Relaxed surfaces of Ru2Si (Pnma)

Miller indices refer to the conventional cell with roughly a = 5.2 Å, b = 4.0 Å, c = 7.3 Å. A slab's termination, or an adsorbate's site, needn't be the most stable one. Unless it was free, the lattice is the bulk crystal's, which may come from another functional.

A (210) slab (40 Ru and 20 Si atoms), relaxed in LDA:
60
Lattice="7.3351 0 0 0 9.4958 0 0 0 24.087" pbc="T T F"
Ru 1.404 0.408 7.427
Si 0.782 2.758 7.369
Ru 2.264 5.156 7.427
Si 2.885 7.506 7.369
Ru 3.192 2.473 7.626
Ru 0.476 7.221 7.626
Ru 4.034 0.03 7.894
Ru 6.969 4.778 7.894
Si 4.585 4.428 7.971
Si 6.418 9.176 7.971
Ru 5.81 2.108 8.109
Ru 5.193 6.856 8.109
Ru 1.596 3.617 9.43
Ru 2.072 8.365 9.43
Si 2.904 1.145 9.618
Si 0.764 5.893 9.618
Ru 0.446 1.057 9.704
Ru 3.222 5.804 9.704
Ru 4.191 3.171 10.042
Ru 6.812 7.919 10.042
Si 6.634 3.116 10.194
Si 4.368 7.863 10.194
Ru 5.244 0.646 10.283
Ru 5.759 5.394 10.283
Ru 2.1 2.211 11.592
Ru 1.568 6.959 11.592
Si 2.946 4.473 11.729
Si 0.721 9.221 11.729
Ru 0.479 4.417 11.85
Ru 3.188 9.165 11.85
Ru 6.856 1.757 12.237
Ru 4.147 6.505 12.237
Si 4.389 1.702 12.358
Si 6.614 6.449 12.358
Ru 5.235 3.964 12.495
Ru 5.767 8.712 12.495
Ru 1.576 0.781 13.804
Ru 2.091 5.529 13.804
Si 0.701 3.059 13.893
Si 2.967 7.807 13.893
Ru 3.145 3.003 14.045
Ru 0.523 7.751 14.045
Ru 4.113 0.37 14.383
Ru 6.89 5.118 14.383
Si 6.571 0.281 14.469
Si 4.432 5.029 14.469
Ru 5.739 2.558 14.657
Ru 5.263 7.306 14.657
Ru 1.525 4.066 15.978
Ru 2.142 8.814 15.978
Si 2.75 1.747 16.116
Si 0.917 6.495 16.116
Ru 0.366 1.397 16.193
Ru 3.301 6.144 16.193
Ru 4.144 3.701 16.461
Ru 6.859 8.449 16.461
Ru 5.071 1.018 16.66
Si 6.553 3.417 16.718
Ru 5.931 5.766 16.66
Si 4.45 8.165 16.718

A (013) slab (40 Ru and 20 Si atoms), relaxed in LDA:
60
Lattice="5.2049 0 0 0 13.9905 0 0 0 23.2086" pbc="T T F"
Si 1.035 2.037 7.336
Ru 1.54 4.437 7.343
Si 1.567 9.032 7.336
Ru 1.062 11.432 7.343
Ru 0.106 6.597 7.443
Ru 2.497 13.593 7.443
Ru 3.483 2.232 7.545
Ru 4.324 9.227 7.545
Si 3.956 4.611 7.576
Si 3.852 11.606 7.576
Ru 2.738 6.963 7.65
Ru 5.069 13.958 7.65
Ru 0.113 3.359 9.295
Ru 2.49 10.354 9.295
Ru 1.748 1.068 9.4
Si 1.583 5.72 9.399
Ru 0.854 8.063 9.4
Si 1.019 12.715 9.399
Si 4.205 1.256 9.578
Si 3.602 8.251 9.578
Ru 2.716 3.621 9.714
Ru 4.325 5.91 9.674
Ru 5.091 10.616 9.714
Ru 3.482 12.905 9.674
Ru 2.503 6.975 11.328
Ru 0.099 13.97 11.328
Si 1.584 2.41 11.483
Ru 0.873 4.71 11.484
Si 1.019 9.406 11.483
Ru 1.729 11.706 11.484
Ru 4.332 2.517 11.725
Si 3.621 4.817 11.725
Ru 3.475 9.512 11.725
Si 4.186 11.812 11.725
Ru 2.702 0.252 11.881
Ru 5.106 7.248 11.881
Ru 0.88 1.318 13.535
Ru 2.489 3.607 13.494
Ru 1.723 8.313 13.535
Ru 0.113 10.602 13.494
Si 1 5.971 13.63
Si 1.603 12.967 13.63
Si 3.622 1.507 13.809
Ru 3.457 6.159 13.809
Si 4.186 8.503 13.809
Ru 4.351 13.155 13.809
Ru 5.092 3.869 13.914
Ru 2.715 10.864 13.914
Ru 2.467 0.264 15.558
Si 1.249 2.617 15.633
Ru 0.136 7.26 15.558
Si 1.353 9.612 15.633
Ru 1.722 4.996 15.664
Ru 0.881 11.991 15.664
Ru 5.099 0.63 15.765
Ru 2.708 7.625 15.765
Ru 3.665 2.791 15.866
Si 4.17 5.191 15.873
Ru 4.143 9.786 15.866
Si 3.638 12.186 15.873

A (001) slab (16 Ru and 8 Si atoms), relaxed in LDA:
24
Lattice="3.9711 0 0 0 5.2049 0 0 0 28.1378" pbc="T T F"
Ru 0.993 1.384 7.477
Si 0.993 4.099 7.583
Ru 2.978 2.624 8.306
Ru 2.978 5.123 8.75
Si 0.993 0.985 9.756
Ru 0.993 3.48 9.93
Ru 2.978 1.778 10.802
Si 2.978 4.215 11.093
Ru 0.993 0.085 11.986
Ru 0.993 2.689 12.525
Si 2.978 1.565 13.315
Ru 2.978 4.332 13.585
Ru 0.993 0.873 14.553
Si 0.993 3.64 14.823
Ru 2.978 2.516 15.612
Ru 2.978 5.119 16.152
Si 0.993 0.99 17.045
Ru 0.993 3.427 17.335
Ru 2.978 1.725 18.208
Si 2.978 4.22 18.382
Ru 0.993 0.082 19.388
Ru 0.993 2.581 19.832
Si 2.978 1.106 20.554
Ru 2.978 3.821 20.66

A (010) slab (24 Ru and 12 Si atoms), relaxed in LDA:
36
Lattice="5.2049 0 0 0 7.3351 0 0 0 24.3478" pbc="T T F"
Ru 0.923 4.253 7.22
Si 3.613 4.297 7.183
Si 1.011 6.706 7.183
Ru 3.526 6.749 7.22
Ru 0.051 1.581 7.323
Ru 2.654 2.086 7.323
Ru 1.74 0.475 9.176
Si 4.143 0.671 9.191
Si 1.54 2.997 9.191
Ru 4.343 3.192 9.176
Ru 2.534 5.245 9.228
Ru 5.137 5.758 9.228
Ru 0.082 1.559 11.158
Ru 2.685 2.108 11.158
Ru 0.858 4.148 11.186
Si 3.626 4.387 11.192
Si 1.024 6.615 11.192
Ru 3.46 6.854 11.186
Ru 1.745 0.481 13.162
Si 4.181 0.72 13.156
Si 1.579 2.948 13.156
Ru 4.347 3.187 13.162
Ru 2.52 5.227 13.19
Ru 5.122 5.776 13.19
Ru 0.068 1.577 15.12
Ru 2.671 2.091 15.12
Ru 0.862 4.143 15.172
Si 3.665 4.338 15.157
Si 1.062 6.664 15.157
Ru 3.465 6.86 15.172
Ru 2.551 5.249 17.025
Ru 5.154 5.754 17.025
Ru 1.679 0.586 17.128
Ru 4.282 3.082 17.128
Si 4.194 0.629 17.164
Si 1.591 3.038 17.164
